Relaxed structures from a DFT study of these cases:
- HfCl4 adsorbed on hydroxylated monoclinic HfO2(-111), with 2.3 terminal OH and 2.3 bridging OH per nm²
- the reaction HfCl4 → HfCl3* + Cl* on hydroxylated monoclinic HfO2(-111), with 2.3 terminal OH and 2.3 bridging OH per nm²
- the reaction O-H* + HfCl4 → O-HfCl3* + HCl on hydroxylated monoclinic HfO2(-111), with 2.3 terminal OH and 2.3 bridging OH per nm²

They can include metastable forms and reference structures, such as a clean host or a free molecule. Learned potentials proposed many of the starting structures, and made any amorphous part.

A slab (Cl4H12Hf37O78), relaxed in r2SCAN+rVV10 with the first 45 atoms held:
131
Lattice="11.8704 0 0 -4.9449 11.0328 0 0 0 30" pbc="T T F"
H 5.751 0.775 6.004
H 0.148 4.439 6
H 6.411 8.122 6.001
O 6.536 0.742 6.556
O 0.933 4.409 6.553
O 7.196 8.091 6.554
H 7.313 2.317 6.789
H 1.708 5.995 6.787
H -3.897 9.674 6.787
O 7.827 3.063 7.194
O 2.221 6.74 7.193
O -3.384 10.418 7.194
O 10.59 0.437 7.717
O 4.985 4.115 7.717
O -0.62 7.793 7.717
O 4.18 0.523 7.891
O -1.425 4.201 7.891
O 4.84 7.878 7.891
O 1.743 1.992 8.309
Hf 9.5 2.307 8.263
O 8.008 5.67 8.308
Hf 3.895 5.984 8.263
O 2.403 9.348 8.307
Hf -1.71 9.662 8.263
Hf 6.26 0.164 8.485
O 8.253 0.694 8.528
Hf 3.756 2.563 8.468
Hf 0.655 3.841 8.484
O 2.648 4.372 8.528
Hf -1.849 6.241 8.467
Hf 6.92 7.519 8.484
O -2.957 8.05 8.527
Hf 4.416 9.918 8.467
Hf 0.508 0.409 8.787
Hf 6.774 4.087 8.787
Hf 1.168 7.764 8.787
O 5.817 2.116 9.188
O 0.213 5.793 9.187
O 6.478 9.47 9.187
O -0.556 2.245 9.378
O 5.71 5.923 9.378
O 0.104 9.6 9.378
O 8.502 3.201 9.728
O 2.897 6.879 9.728
O -2.708 10.556 9.728
O 3.709 2.769 10.433
O -1.897 6.477 10.432
O 4.365 10.136 10.429
O 6.615 0.162 10.807
O 1.014 3.817 10.793
O 7.291 7.53 10.785
O 6.469 3.977 10.945
O 0.856 7.663 10.943
O 0.205 0.297 10.954
Hf 5.497 1.982 11.291
Hf -0.116 5.661 11.3
Hf 6.161 9.329 11.274
O -1.389 4.089 11.531
Hf 5.999 5.976 11.53
O 4.874 7.763 11.534
O 4.22 0.414 11.589
Hf -0.281 2.288 11.592
Hf 0.383 9.647 11.592
O 9.621 1.668 11.701
Hf 8.524 3.513 11.732
O 4.04 5.346 11.714
Hf 2.903 7.169 11.745
O -1.581 9.045 11.718
Hf -2.693 10.86 11.764
Hf 8.359 0.109 11.989
Hf 2.751 3.794 11.972
Hf -2.828 7.475 11.999
O 8.038 5.504 12.315
O 2.408 9.148 12.335
O 1.766 1.787 12.37
O 1.628 5.631 12.489
O 7.24 1.962 12.55
O -3.981 9.322 12.551
O 5.167 10.239 12.841
O 4.531 2.917 12.857
O -1.073 6.631 12.867
O 6.05 6.39 13.544
O -0.287 2.633 13.602
O 0.374 9.979 13.655
O 8.89 3.576 13.819
O 3.241 7.192 13.889
O 2.428 3.702 14.045
O -2.321 10.857 13.98
O -3.129 7.408 14.113
O 3.052 11.01 14.08
Hf 7.772 5.393 14.442
Hf 1.43 1.738 14.496
Hf 2.153 9.022 14.464
Hf 7.698 2.028 14.722
O 6.508 3.823 14.702
O 0.225 0.121 14.806
Hf 4.512 3.279 14.791
O -0.031 5.047 14.846
Hf 1.97 5.591 14.793
Hf -3.6 9.357 14.763
Hf 5.145 10.524 14.774
Hf -1.075 6.841 14.877
O 0.919 7.433 14.861
Hf 5.015 7.14 15.047
O 6.342 8.762 15.024
O 5.737 1.488 15.139
O 9.715 1.433 15.178
Hf -1.374 3.458 15.198
Hf -0.542 10.969 15.202
O 4.086 5.261 15.38
O 3.275 1.757 15.461
O -2.377 5.384 15.545
O 3.924 8.968 15.558
O -1.658 8.88 15.712
O 0.397 2.674 16.127
O 6.643 6.218 16.056
O 1.168 9.952 16.056
O 8.568 3.045 16.421
H 0.923 3.408 16.54
O 1.788 4.944 16.703
H 7.119 6.555 16.843
H 8.148 3.782 16.878
O -3.687 9.631 16.921
H 1.32 9.853 16.998
H 2.573 4.928 17.255
H 7.329 9.686 17.357
Cl -0.424 6.96 17.604
Cl -0.942 11.03 17.748
Hf -2.053 8.736 17.84
Cl 8.15 7.079 18.484
Cl -1.742 9.152 20.148

A slab (Cl4H12Hf37O78), relaxed in r2SCAN+rVV10 with the first 45 atoms held:
131
Lattice="11.8704 0 0 -4.9449 11.0328 0 0 0 30" pbc="T T F"
H 5.751 0.775 6.004
H 0.148 4.439 6
H 6.411 8.122 6.001
O 6.536 0.742 6.556
O 0.933 4.409 6.553
O 7.196 8.091 6.554
H 7.313 2.317 6.789
H 1.708 5.995 6.787
H -3.897 9.674 6.787
O 7.827 3.063 7.194
O 2.221 6.74 7.193
O -3.384 10.418 7.194
O 10.59 0.437 7.717
O 4.985 4.115 7.717
O -0.62 7.793 7.717
O 4.18 0.523 7.891
O -1.425 4.201 7.891
O 4.84 7.878 7.891
O 1.743 1.992 8.309
Hf 9.5 2.307 8.263
O 8.008 5.67 8.308
Hf 3.895 5.984 8.263
O 2.403 9.348 8.307
Hf -1.71 9.662 8.263
Hf 6.26 0.164 8.485
O 8.253 0.694 8.528
Hf 3.756 2.563 8.468
Hf 0.655 3.841 8.484
O 2.648 4.372 8.528
Hf -1.849 6.241 8.467
Hf 6.92 7.519 8.484
O -2.957 8.05 8.527
Hf 4.416 9.918 8.467
Hf 0.508 0.409 8.787
Hf 6.774 4.087 8.787
Hf 1.168 7.764 8.787
O 5.817 2.116 9.188
O 0.213 5.793 9.187
O 6.478 9.47 9.187
O -0.556 2.245 9.378
O 5.71 5.923 9.378
O 0.104 9.6 9.378
O 8.502 3.201 9.728
O 2.897 6.879 9.728
O -2.708 10.556 9.728
O 3.697 2.78 10.44
O -1.898 6.451 10.431
O 4.357 10.111 10.426
O 6.613 0.145 10.781
O 1.025 3.838 10.801
O 7.264 7.495 10.791
O 0.21 0.309 10.936
O 6.464 3.985 10.943
O 0.868 7.644 10.946
Hf 5.483 1.984 11.306
Hf -0.109 5.653 11.29
Hf 6.155 9.33 11.289
Hf -0.264 2.291 11.538
Hf 0.395 9.632 11.539
O 4.219 0.408 11.584
O -1.384 4.094 11.572
Hf 5.985 5.955 11.594
O 4.883 7.766 11.632
O 9.636 1.693 11.68
Hf 8.508 3.506 11.745
O 4.007 5.353 11.685
O -1.575 9.023 11.688
Hf -2.695 10.844 11.75
Hf 2.915 7.166 11.756
Hf 8.365 0.135 11.955
Hf 2.775 3.78 12.02
Hf -2.855 7.471 11.973
O 8.02 5.485 12.348
O 1.775 1.794 12.363
O 2.443 9.135 12.35
O 7.239 1.964 12.482
O -3.976 9.302 12.484
O 1.624 5.632 12.56
O 5.218 10.373 12.816
O 4.538 2.967 12.878
O -1.078 6.612 12.854
O -0.233 2.651 13.566
O 5.919 6.166 13.644
O 0.396 9.948 13.552
O 8.839 3.526 13.895
O -2.392 10.848 13.899
O 8.033 0.022 14.024
O 3.257 7.167 13.983
O 2.467 3.697 14.143
O -3.178 7.353 14.067
Hf 1.483 1.668 14.491
Hf 7.725 5.354 14.483
Hf 2.136 9.07 14.481
O 6.259 8.763 14.742
O 5.608 1.374 14.769
Hf 7.607 1.929 14.783
Hf 1.983 5.66 14.77
Hf -1.129 6.907 14.801
O 0.877 7.494 14.831
Hf -3.606 9.281 14.804
Hf 5.159 10.619 14.766
O 0.252 0.093 14.922
Hf 4.522 3.143 14.901
O 6.526 3.754 14.923
Hf -1.257 3.481 15.044
O 0.043 5.118 14.971
Hf -0.595 10.805 15.043
Hf 5.037 7.256 15.171
O 9.686 1.594 15.37
O -1.532 8.911 15.403
O 3.239 1.593 15.546
O -2.339 5.334 15.544
O 3.925 9.128 15.475
O 3.951 5.164 15.704
O 0.39 2.613 16.058
O 6.787 6.37 16.052
O 1.092 10.044 16.079
H 1.62 10.79 16.486
H 7.263 7.054 16.574
O 7.383 1.234 16.675
O -3.893 8.774 16.734
H 0.83 2.86 16.899
O 1.891 5.871 16.911
H 8.148 1.198 17.254
H -3.153 8.804 17.345
H 1.04 5.826 17.356
Cl 5.094 3.158 17.571
Cl 4.539 7.367 17.702
Hf 3.573 5.03 17.834
Cl 1.845 3.456 18.562
Cl 4.071 5.375 20.116

A slab (Cl4H12Hf37O78), relaxed in r2SCAN+rVV10 with the first 45 atoms held:
131
Lattice="11.8704 0 0 -4.9449 11.0328 0 0 0 30" pbc="T T F"
H 5.751 0.775 6.004
H 0.148 4.439 6
H 6.411 8.122 6.001
O 6.536 0.742 6.556
O 0.933 4.409 6.553
O 7.196 8.091 6.554
H 7.313 2.317 6.789
H 1.708 5.995 6.787
H -3.897 9.674 6.787
O 7.827 3.063 7.194
O 2.221 6.74 7.193
O -3.384 10.418 7.194
O 10.59 0.437 7.717
O 4.985 4.115 7.717
O -0.62 7.793 7.717
O 4.18 0.523 7.891
O -1.425 4.201 7.891
O 4.84 7.878 7.891
O 1.743 1.992 8.309
Hf 9.5 2.307 8.263
O 8.008 5.67 8.308
Hf 3.895 5.984 8.263
O 2.403 9.348 8.307
Hf -1.71 9.662 8.263
Hf 6.26 0.164 8.485
O 8.253 0.694 8.528
Hf 3.756 2.563 8.468
Hf 0.655 3.841 8.484
O 2.648 4.372 8.528
Hf -1.849 6.241 8.467
Hf 6.92 7.519 8.484
O -2.957 8.05 8.527
Hf 4.416 9.918 8.467
Hf 0.508 0.409 8.787
Hf 6.774 4.087 8.787
Hf 1.168 7.764 8.787
O 5.817 2.116 9.188
O 0.213 5.793 9.187
O 6.478 9.47 9.187
O -0.556 2.245 9.378
O 5.71 5.923 9.378
O 0.104 9.6 9.378
O 8.502 3.201 9.728
O 2.897 6.879 9.728
O -2.708 10.556 9.728
O 3.696 2.768 10.443
O -1.896 6.43 10.423
O 4.352 10.12 10.437
O 6.611 0.147 10.797
O 1.015 3.822 10.797
O 7.267 7.517 10.782
O 0.202 0.301 10.939
O 6.467 3.974 10.946
O 0.869 7.651 10.936
Hf 5.49 1.987 11.316
Hf -0.095 5.641 11.289
Hf 6.134 9.338 11.288
Hf 0.392 9.629 11.539
O 4.222 0.415 11.613
Hf -0.275 2.285 11.567
O -1.383 4.091 11.626
Hf 5.992 5.958 11.571
O 4.884 7.765 11.619
O -1.598 9.044 11.649
O 9.621 1.673 11.675
Hf 8.508 3.473 11.748
O 4.029 5.354 11.686
Hf -2.698 10.87 11.737
Hf 2.911 7.166 11.76
Hf -2.839 7.475 11.93
Hf 8.348 0.122 12.003
Hf 2.774 3.786 12.012
O 8.064 5.472 12.3
O 1.745 1.798 12.364
O 2.427 9.139 12.361
O 7.233 1.954 12.521
O 1.649 5.622 12.51
O -3.991 9.315 12.515
O -1.031 6.704 12.803
O 4.555 2.99 12.884
O 5.206 10.342 12.858
O -0.324 2.545 13.603
O 6.024 6.22 13.601
O 0.348 9.853 13.567
O -2.42 10.853 13.868
O 8.737 3.531 13.959
O 3.229 7.196 13.958
O -3.177 7.353 14.014
O 2.406 3.62 14.111
O 3.052 11.019 14.08
Hf 7.797 5.4 14.415
Hf 1.413 1.672 14.507
Hf 2.128 9.037 14.513
O 0.015 5.055 14.733
Hf -3.615 9.29 14.675
O 5.606 1.386 14.773
Hf 2.005 5.577 14.826
Hf -1.054 6.92 14.75
O 6.285 8.717 14.842
Hf 5.142 10.566 14.818
Hf 7.614 1.895 14.921
Hf 4.425 3.136 14.896
O 0.254 0.053 15.029
O 0.93 7.431 15.003
Hf -0.605 10.806 15.031
Hf -1.296 3.502 15.108
Hf 4.977 7.167 15.135
O 9.688 1.513 15.331
O 6.511 3.801 15.311
O 4.141 5.169 15.278
O -2.28 5.449 15.435
O -1.623 8.931 15.417
O 3.2 1.56 15.527
O 3.913 9.057 15.542
O 0.393 2.71 16.11
O 6.855 6.295 16.078
O 1.02 10.002 16.077
H 0.928 3.43 16.534
H 1.573 10.732 16.515
O 7.321 1.005 16.717
O 1.76 4.983 16.724
H 7.524 7.731 16.767
O 8.011 8.594 16.806
H -3.017 8.433 17.249
Hf 6.323 4.82 17.272
H 2.497 5.007 17.344
H 7.957 1.112 17.428
Cl 8.612 3.611 17.364
Cl 4.6 3.146 17.673
Cl 4.553 6.786 17.664
Cl 6.963 5.382 19.469

A slab (Cl4H12Hf37O78), relaxed in r2SCAN+rVV10 with the first 45 atoms held:
131
Lattice="11.8704 0 0 -4.9449 11.0328 0 0 0 30" pbc="T T F"
H 5.751 0.775 6.004
H 0.148 4.439 6
H 6.411 8.122 6.001
O 6.536 0.742 6.556
O 0.933 4.409 6.553
O 7.196 8.091 6.554
H 7.313 2.317 6.789
H 1.708 5.995 6.787
H -3.897 9.674 6.787
O 7.827 3.063 7.194
O 2.221 6.74 7.193
O -3.384 10.418 7.194
O 10.59 0.437 7.717
O 4.985 4.115 7.717
O -0.62 7.793 7.717
O 4.18 0.523 7.891
O -1.425 4.201 7.891
O 4.84 7.878 7.891
O 1.743 1.992 8.309
Hf 9.5 2.307 8.263
O 8.008 5.67 8.308
Hf 3.895 5.984 8.263
O 2.403 9.348 8.307
Hf -1.71 9.662 8.263
Hf 6.26 0.164 8.485
O 8.253 0.694 8.528
Hf 3.756 2.563 8.468
Hf 0.655 3.841 8.484
O 2.648 4.372 8.528
Hf -1.849 6.241 8.467
Hf 6.92 7.519 8.484
O -2.957 8.05 8.527
Hf 4.416 9.918 8.467
Hf 0.508 0.409 8.787
Hf 6.774 4.087 8.787
Hf 1.168 7.764 8.787
O 5.817 2.116 9.188
O 0.213 5.793 9.187
O 6.478 9.47 9.187
O -0.556 2.245 9.378
O 5.71 5.923 9.378
O 0.104 9.6 9.378
O 8.502 3.201 9.728
O 2.897 6.879 9.728
O -2.708 10.556 9.728
O 3.707 2.782 10.428
O -1.905 6.462 10.436
O 4.37 10.135 10.445
O 6.632 0.143 10.799
O 1.006 3.83 10.771
O 7.276 7.521 10.807
O 0.206 0.292 10.948
O 6.474 3.988 10.944
O 0.86 7.658 10.939
Hf 5.504 1.978 11.291
Hf -0.118 5.654 11.296
Hf 6.132 9.345 11.325
Hf -0.265 2.28 11.538
Hf 0.397 9.641 11.537
O 4.221 0.419 11.567
O -1.389 4.092 11.586
Hf 5.995 5.976 11.569
O 4.872 7.761 11.588
O 9.64 1.667 11.708
Hf 8.511 3.486 11.744
O 4.033 5.362 11.706
O -1.591 9.044 11.69
Hf -2.692 10.867 11.736
Hf 2.901 7.166 11.753
Hf 8.388 0.098 12.03
Hf 2.754 3.801 11.971
Hf -2.84 7.472 11.99
O 1.776 1.808 12.325
O 8.037 5.48 12.346
O 2.429 9.14 12.359
O 7.239 1.951 12.498
O 1.621 5.62 12.483
O -3.973 9.304 12.555
O 4.548 2.998 12.835
O -1.072 6.671 12.868
O 5.208 10.247 12.932
O -0.251 2.61 13.547
O 6.046 6.351 13.621
O 0.391 9.951 13.554
O 8.793 3.535 13.887
O 3.172 7.151 13.919
O -2.35 10.931 13.883
O 8.026 0.02 14.107
O 2.424 3.662 14.066
O -3.187 7.353 14.124
Hf 1.475 1.711 14.478
Hf 7.769 5.358 14.462
Hf 2.114 9.042 14.484
O 0.234 0.1 14.741
O 5.608 1.422 14.735
O 0 5.086 14.747
Hf -3.528 9.354 14.708
Hf 7.594 1.953 14.801
Hf 4.487 3.215 14.793
Hf 1.97 5.595 14.813
Hf -1.115 6.888 14.843
Hf -1.251 3.489 15.021
O 6.512 3.81 15.016
O 0.891 7.462 14.996
Hf 5.151 10.662 14.978
Hf -0.568 10.871 15.036
Hf 4.906 7.119 15.111
O 4.082 5.214 15.342
O -1.539 8.951 15.319
O 3.946 9.004 15.345
O 9.667 1.627 15.354
O 6.447 8.662 15.393
O -2.332 5.292 15.509
O 3.268 1.677 15.56
O 0.419 2.698 16.069
O 1.09 10.085 16.082
O 6.754 6.302 16.21
H 0.937 3.406 16.528
H 1.613 10.824 16.497
O 7.337 1.341 16.715
O 1.731 5.012 16.725
H 6.523 5.571 16.8
O -3.533 9.662 16.839
H -2.678 9.416 17.219
H 8.096 1.25 17.3
H 2.457 5.079 17.352
Hf 6.924 8.278 17.504
Cl 5.533 10.55 17.514
Cl 4.542 7.26 17.681
Cl -2.846 7.084 17.945
Cl 6.755 8.586 19.831

A slab (Cl4H12Hf37O78), relaxed in r2SCAN+rVV10 with the first 45 atoms held:
131
Lattice="11.8704 0 0 -4.9449 11.0328 0 0 0 30" pbc="T T F"
H 5.751 0.775 6.004
H 0.148 4.439 6
H 6.411 8.122 6.001
O 6.536 0.742 6.556
O 0.933 4.409 6.553
O 7.196 8.091 6.554
H 7.313 2.317 6.789
H 1.708 5.995 6.787
H -3.897 9.674 6.787
O 7.827 3.063 7.194
O 2.221 6.74 7.193
O -3.384 10.418 7.194
O 10.59 0.437 7.717
O 4.985 4.115 7.717
O -0.62 7.793 7.717
O 4.18 0.523 7.891
O -1.425 4.201 7.891
O 4.84 7.878 7.891
O 1.743 1.992 8.309
Hf 9.5 2.307 8.263
O 8.008 5.67 8.308
Hf 3.895 5.984 8.263
O 2.403 9.348 8.307
Hf -1.71 9.662 8.263
Hf 6.26 0.164 8.485
O 8.253 0.694 8.528
Hf 3.756 2.563 8.468
Hf 0.655 3.841 8.484
O 2.648 4.372 8.528
Hf -1.849 6.241 8.467
Hf 6.92 7.519 8.484
O -2.957 8.05 8.527
Hf 4.416 9.918 8.467
Hf 0.508 0.409 8.787
Hf 6.774 4.087 8.787
Hf 1.168 7.764 8.787
O 5.817 2.116 9.188
O 0.213 5.793 9.187
O 6.478 9.47 9.187
O -0.556 2.245 9.378
O 5.71 5.923 9.378
O 0.104 9.6 9.378
O 8.502 3.201 9.728
O 2.897 6.879 9.728
O -2.708 10.556 9.728
O 3.702 2.789 10.439
O -1.894 6.454 10.445
O 4.368 10.142 10.426
O 6.609 0.158 10.77
O 1.013 3.846 10.814
O 7.293 7.495 10.796
O 0.206 0.308 10.943
O 6.465 3.981 10.942
O 0.866 7.647 10.947
Hf 5.483 1.981 11.305
Hf -0.13 5.667 11.323
Hf 6.163 9.334 11.29
Hf 6.003 5.964 11.544
Hf 0.394 9.638 11.531
O 4.213 0.413 11.581
Hf -0.269 2.299 11.571
O -1.391 4.085 11.594
O 4.881 7.775 11.556
O 9.638 1.687 11.704
O 4.016 5.368 11.699
Hf 2.918 7.194 11.731
O -1.572 9.017 11.703
Hf -2.701 10.835 11.742
Hf 8.506 3.488 11.756
Hf 8.359 0.13 11.967
Hf 2.774 3.789 12
Hf -2.827 7.452 12.026
O 1.771 1.796 12.341
O 2.437 9.172 12.309
O 8.036 5.46 12.363
O 7.226 1.945 12.488
O -3.976 9.298 12.496
O 1.638 5.633 12.561
O 5.206 10.352 12.837
O 4.527 2.98 12.886
O -1.054 6.571 12.932
O 0.414 9.973 13.538
O -0.228 2.655 13.626
O 6.012 6.301 13.556
O 8.781 3.474 13.929
O 3.256 7.284 13.872
O -2.422 10.865 13.875
O 2.407 3.662 14.127
O -3.178 7.372 14.106
O 3.086 11.024 14.064
Hf 1.503 1.664 14.451
Hf 7.715 5.364 14.489
Hf 2.144 9.079 14.456
Hf 2.099 5.687 14.683
O 0.893 7.469 14.742
O 6.264 8.779 14.744
O 5.604 1.406 14.775
Hf 7.567 1.923 14.823
Hf -3.622 9.301 14.802
Hf 5.148 10.571 14.797
Hf 4.468 3.209 14.88
O 0.246 0.128 15.02
O 6.489 3.786 15
Hf -1.119 6.98 14.96
Hf -0.592 10.832 15.018
Hf -1.353 3.437 15.122
Hf 5.03 7.19 15.053
O 4.074 5.284 15.225
O 9.69 1.538 15.362
O 0.203 4.964 15.369
O -2.313 5.329 15.355
O -1.541 8.971 15.361
O 3.263 1.568 15.489
O 3.923 9.039 15.564
O 6.696 6.405 16.086
O 1.083 10.035 16.071
O 0.534 2.616 16.219
H 7.217 7.144 16.505
H 1.599 10.748 16.525
O 7.345 1.327 16.734
O -3.87 8.692 16.72
H 0.279 1.895 16.812
O 2.047 6.163 16.815
H 1.535 6.975 16.958
H 8.084 1.381 17.345
H -3.109 8.606 17.302
Hf 0.782 4.596 17.435
Cl -0.709 6.854 17.54
Cl 3.005 3.569 17.591
Cl 10.242 3.609 17.698
Cl 0.73 4.767 19.776

A slab (Cl4H12Hf37O78), relaxed in r2SCAN+rVV10 with the first 45 atoms held:
131
Lattice="11.8704 0 0 -4.9449 11.0328 0 0 0 30" pbc="T T F"
H 5.751 0.775 6.004
H 0.148 4.439 6
H 6.411 8.122 6.001
O 6.536 0.742 6.556
O 0.933 4.409 6.553
O 7.196 8.091 6.554
H 7.313 2.317 6.789
H 1.708 5.995 6.787
H -3.897 9.674 6.787
O 7.827 3.063 7.194
O 2.221 6.74 7.193
O -3.384 10.418 7.194
O 10.59 0.437 7.717
O 4.985 4.115 7.717
O -0.62 7.793 7.717
O 4.18 0.523 7.891
O -1.425 4.201 7.891
O 4.84 7.878 7.891
O 1.743 1.992 8.309
Hf 9.5 2.307 8.263
O 8.008 5.67 8.308
Hf 3.895 5.984 8.263
O 2.403 9.348 8.307
Hf -1.71 9.662 8.263
Hf 6.26 0.164 8.485
O 8.253 0.694 8.528
Hf 3.756 2.563 8.468
Hf 0.655 3.841 8.484
O 2.648 4.372 8.528
Hf -1.849 6.241 8.467
Hf 6.92 7.519 8.484
O -2.957 8.05 8.527
Hf 4.416 9.918 8.467
Hf 0.508 0.409 8.787
Hf 6.774 4.087 8.787
Hf 1.168 7.764 8.787
O 5.817 2.116 9.188
O 0.213 5.793 9.187
O 6.478 9.47 9.187
O -0.556 2.245 9.378
O 5.71 5.923 9.378
O 0.104 9.6 9.378
O 8.502 3.201 9.728
O 2.897 6.879 9.728
O -2.708 10.556 9.728
O 3.692 2.765 10.438
O -1.909 6.446 10.442
O 4.369 10.107 10.423
O 6.607 0.162 10.782
O 1.006 3.825 10.798
O 7.28 7.499 10.797
O 0.209 0.295 10.935
O 6.467 3.979 10.939
O 0.862 7.652 10.946
Hf 5.473 1.983 11.288
Hf -0.115 5.665 11.316
Hf 6.17 9.318 11.289
Hf -0.268 2.273 11.538
O 4.223 0.41 11.62
O 9.612 1.689 11.648
O -1.383 4.092 11.614
Hf 5.991 5.963 11.567
O 4.883 7.768 11.626
Hf 0.387 9.636 11.571
Hf 8.512 3.515 11.738
O 4.016 5.351 11.675
Hf 2.903 7.15 11.748
O -1.577 9.031 11.686
Hf -2.694 10.843 11.76
Hf 8.371 0.12 11.929
Hf 2.742 3.8 12.004
Hf -2.831 7.463 12.012
O 2.458 9.149 12.3
O 1.767 1.784 12.361
O 8.01 5.475 12.364
O 7.22 1.959 12.515
O 1.628 5.632 12.521
O -3.956 9.3 12.51
O 5.234 10.382 12.803
O 4.546 2.987 12.858
O -1.05 6.666 12.884
O -0.313 2.498 13.567
O 5.941 6.222 13.603
O 0.419 9.898 13.601
O 8.789 3.498 13.868
O 3.132 7.209 13.959
O -2.377 10.873 13.958
O 3.088 11.03 14.014
O 2.392 3.664 14.08
O -3.199 7.298 14.111
Hf 2.192 9.077 14.414
Hf 1.467 1.682 14.513
Hf 7.677 5.35 14.507
Hf 7.595 1.935 14.675
O 6.28 8.733 14.733
O 5.624 1.362 14.841
Hf 4.481 3.21 14.818
O 0.001 5.063 14.773
Hf -3.6 9.254 14.826
Hf 5.211 10.598 14.75
Hf 2.01 5.573 14.923
Hf -1.18 6.813 14.895
O 0.27 0.076 15.004
Hf -1.266 3.451 15.032
O 6.52 3.73 15.03
Hf 4.969 7.18 15.108
Hf -0.628 10.845 15.134
O 4.083 5.19 15.33
O 0.906 7.479 15.31
O -1.464 8.846 15.28
O 9.587 1.576 15.418
O 3.986 9.127 15.435
O 3.253 1.701 15.542
O 9.465 5.238 15.526
O 0.36 2.647 16.078
O 6.658 6.387 16.111
O 1.25 9.973 16.077
H 0.913 3.377 16.515
H 7.193 7.108 16.534
O 1.717 4.68 16.717
O -3.846 8.66 16.725
H 6.865 0.371 16.763
O 7.351 1.235 16.804
H 8.194 1.075 17.245
Hf 0.715 8.498 17.271
H -3.108 8.684 17.343
H 2.356 4.782 17.426
Cl 3.005 7.286 17.361
Cl -1.006 6.823 17.673
Cl -1.053 10.463 17.665
Cl 1.36 9.058 19.467

A slab (H12Hf36O78), relaxed in r2SCAN+rVV10 with the first 45 atoms held:
126
Lattice="11.8704 0 0 -4.9449 11.0328 0 0 0 30" pbc="T T F"
H 5.751 0.775 6.004
H 0.148 4.439 6
H 6.411 8.122 6.001
O 6.536 0.742 6.556
O 0.933 4.409 6.553
O 7.196 8.091 6.554
H 7.313 2.317 6.789
H 1.708 5.995 6.787
H -3.897 9.674 6.787
O 7.827 3.063 7.194
O 2.221 6.74 7.193
O -3.384 10.418 7.194
O 10.59 0.437 7.717
O 4.985 4.115 7.717
O -0.62 7.793 7.717
O 4.18 0.523 7.891
O -1.425 4.201 7.891
O 4.84 7.878 7.891
O 1.743 1.992 8.309
Hf 9.5 2.307 8.263
O 8.008 5.67 8.308
Hf 3.895 5.984 8.263
O 2.403 9.348 8.307
Hf -1.71 9.662 8.263
Hf 6.26 0.164 8.485
O 8.253 0.694 8.528
Hf 3.756 2.563 8.468
Hf 0.655 3.841 8.484
O 2.648 4.372 8.528
Hf -1.849 6.241 8.467
Hf 6.92 7.519 8.484
O -2.957 8.05 8.527
Hf 4.416 9.918 8.467
Hf 0.508 0.409 8.787
Hf 6.774 4.087 8.787
Hf 1.168 7.764 8.787
O 5.817 2.115 9.188
O 0.213 5.793 9.187
O 6.478 9.47 9.187
O -0.555 2.245 9.378
O 5.71 5.923 9.378
O 0.105 9.6 9.378
O 8.502 3.201 9.729
O 2.897 6.879 9.728
O -2.708 10.556 9.728
O 3.7 2.769 10.437
O -1.909 6.439 10.434
O 4.359 10.112 10.433
O 6.614 0.162 10.788
O 1.006 3.823 10.791
O 7.272 7.501 10.785
O 0.205 0.298 10.939
O 6.472 3.973 10.939
O 0.861 7.651 10.938
Hf 5.482 1.981 11.296
Hf -0.112 5.657 11.296
Hf 6.157 9.327 11.295
Hf 5.992 5.953 11.549
Hf 0.395 9.631 11.544
O 4.223 0.416 11.61
Hf -0.27 2.271 11.552
O -1.379 4.089 11.62
O 4.887 7.768 11.63
O 9.616 1.681 11.675
Hf 8.519 3.505 11.742
O 4.016 5.36 11.676
O -1.584 9.035 11.678
Hf 2.902 7.183 11.765
Hf -2.696 10.85 11.76
Hf 8.362 0.099 11.977
Hf 2.753 3.799 11.99
Hf -2.85 7.473 11.986
O 1.767 1.795 12.361
O 8.03 5.473 12.355
O 2.423 9.155 12.351
O 7.236 1.957 12.531
O 1.629 5.628 12.506
O -3.972 9.302 12.502
O -1.06 6.681 12.846
O 5.217 10.364 12.839
O 4.555 3.014 12.853
O -0.3 2.503 13.588
O 5.975 6.188 13.583
O 0.37 9.899 13.563
O 8.804 3.531 13.906
O 3.19 7.197 13.934
O -2.419 10.88 13.932
O 2.42 3.653 14.086
O -3.193 7.328 14.082
O 3.095 11.017 14.07
Hf 1.477 1.67 14.52
Hf 7.73 5.365 14.519
Hf 2.081 9.068 14.575
O 5.603 1.414 14.749
Hf 7.589 1.941 14.707
O -0.019 5.054 14.732
O 6.247 8.742 14.717
Hf 4.485 3.211 14.82
Hf 1.98 5.602 14.805
Hf -1.12 6.881 14.811
Hf -3.621 9.283 14.801
Hf 5.153 10.555 14.801
O 0.227 0.093 15.022
Hf -1.26 3.463 15.044
Hf 4.992 7.147 15.031
O 0.888 7.43 15.006
O 6.527 3.757 15.053
Hf -0.557 10.797 15.073
O 9.595 1.582 15.445
O 4.054 5.239 15.415
O -1.565 8.904 15.398
O 3.268 1.67 15.584
O -2.349 5.334 15.579
O 3.926 9.031 15.584
O 1.076 10.089 16.046
O 0.409 2.708 16.105
O 6.677 6.397 16.098
H 6.732 0.175 16.545
H 0.924 3.459 16.505
H 7.188 7.153 16.496
O 7.261 1.095 16.717
O 1.685 5.007 16.731
O 7.944 8.698 16.728
H 8.075 0.903 17.193
H 2.468 4.969 17.285
H -3.145 8.654 17.284
